Relaxed structures from a DFT study of CH3C(CH)NH2 adsorbed on Co(0001)

They can include metastable forms and reference structures, such as a clean host or a free molecule. Learned potentials proposed many of the starting structures, and made any amorphous part.

A slab (C3Co64H6N, net moment 102.9 μB), relaxed in rev-vdW-DF2 with the first 32 atoms held:
74
Lattice="9.913 0 0 -4.9565 8.5849 0 0 0 22.5" pbc="T T F"
Co 0 1.431 6
Co 2.478 1.431 6
Co 4.957 1.431 6
Co 7.435 1.431 6
Co -1.239 3.577 6
Co 1.239 3.577 6
Co 3.717 3.577 6
Co 6.196 3.577 6
Co -2.478 5.723 6
Co 0 5.723 6
Co 2.478 5.723 6
Co 4.957 5.723 6
Co -3.717 7.87 6
Co -1.239 7.87 6
Co 1.239 7.87 6
Co 3.717 7.87 6
Co 1.239 0.715 8.001
Co 3.717 0.715 8.001
Co 6.196 0.715 8.001
Co 8.674 0.715 8.001
Co 0 2.862 8.001
Co 2.478 2.862 8.001
Co 4.957 2.862 8.001
Co 7.435 2.862 8.001
Co -1.239 5.008 8.001
Co 1.239 5.008 8.001
Co 3.717 5.008 8.001
Co 6.196 5.008 8.001
Co -2.478 7.154 8.001
Co 0 7.154 8.001
Co 2.478 7.154 8.001
Co 4.957 7.154 8.001
Co 0.009 1.423 10.022
Co 2.484 1.434 10.046
Co 4.964 1.43 10.038
Co 7.447 1.43 10.03
Co 1.24 3.577 10.043
Co 3.72 3.571 10.043
Co 6.202 3.575 10.033
Co -2.459 5.713 10.044
Co 2.474 5.717 10.034
Co 4.966 5.723 10.032
Co -3.711 7.862 10.035
Co -1.234 7.87 10.03
Co 1.251 7.869 10.03
Co 3.724 7.865 10.037
Co -1.222 3.589 10.054
Co 0.006 5.708 10.068
Co 1.24 0.682 11.97
Co 3.726 0.717 11.978
Co 6.206 0.721 11.978
Co 8.677 0.712 11.977
Co -0.014 2.791 12.015
Co 7.438 2.849 11.961
Co 2.499 2.864 12.018
Co 4.965 2.859 11.977
Co 3.745 5.025 11.963
Co 6.193 5.001 11.971
Co -2.474 7.166 11.966
Co 0.013 7.194 11.95
Co 2.485 7.162 11.97
Co 4.96 7.151 11.982
Co -1.254 5.026 12.062
Co 1.264 5.05 12.065
C 1.107 3.543 13.388
H 2.014 3.071 13.882
C 0.68 4.741 14.033
N -0.769 4.962 14.046
H -1.272 4.178 14.484
H -1.017 5.832 14.529
H 2.511 5.238 15.051
C 1.431 5.4 15.161
H 1.256 6.488 15.17
H 1.105 4.992 16.136

A slab (C3Co64H6N, net moment 103.2 μB), relaxed in rev-vdW-DF2 with the first 32 atoms held:
74
Lattice="9.913 0 0 -4.9565 8.5849 0 0 0 22.5" pbc="T T F"
Co 0 1.431 6
Co 2.478 1.431 6
Co 4.957 1.431 6
Co 7.435 1.431 6
Co -1.239 3.577 6
Co 1.239 3.577 6
Co 3.717 3.577 6
Co 6.196 3.577 6
Co -2.478 5.723 6
Co 0 5.723 6
Co 2.478 5.723 6
Co 4.957 5.723 6
Co -3.717 7.87 6
Co -1.239 7.87 6
Co 1.239 7.87 6
Co 3.717 7.87 6
Co 1.239 0.715 8.001
Co 3.717 0.715 8.001
Co 6.196 0.715 8.001
Co 8.674 0.715 8.001
Co 0 2.862 8.001
Co 2.478 2.862 8.001
Co 4.957 2.862 8.001
Co 7.435 2.862 8.001
Co -1.239 5.008 8.001
Co 1.239 5.008 8.001
Co 3.717 5.008 8.001
Co 6.196 5.008 8.001
Co -2.478 7.154 8.001
Co 0 7.154 8.001
Co 2.478 7.154 8.001
Co 4.957 7.154 8.001
Co 0.009 1.43 10.046
Co 2.483 1.435 10.049
Co 4.966 1.429 10.032
Co 7.441 1.433 10.033
Co -1.237 3.581 10.014
Co 3.715 3.567 10.035
Co 6.201 3.575 10.039
Co -2.471 5.727 10.038
Co 0.019 5.71 10.045
Co 2.473 5.711 10.041
Co 4.968 5.725 10.03
Co -3.708 7.876 10.047
Co -1.232 7.863 10.033
Co 1.246 7.867 10.034
Co 3.725 7.863 10.029
Co 1.243 3.579 10.083
Co 3.759 5.019 11.946
Co 1.249 0.712 12.02
Co 3.749 0.7 11.967
Co 6.199 0.713 11.977
Co 8.647 0.694 11.97
Co -0.05 2.814 12.021
Co 4.973 2.858 11.974
Co 7.44 2.858 11.978
Co -1.244 4.996 11.957
Co 6.208 5.006 11.983
Co -2.465 7.15 11.981
Co 0.002 7.159 11.97
Co 2.488 7.159 11.963
Co 4.96 7.152 11.975
Co 2.531 2.873 12.069
Co 1.248 5.037 12.069
C 1.157 2.24 13.418
H 1.234 1.224 13.912
C 1.97 3.224 14.048
N 1.421 4.581 14.052
H 0.483 4.611 14.474
H 2.034 5.241 14.542
H 3.347 1.917 15.066
C 2.933 2.929 15.169
H 3.778 3.636 15.162
H 2.426 3.011 16.149
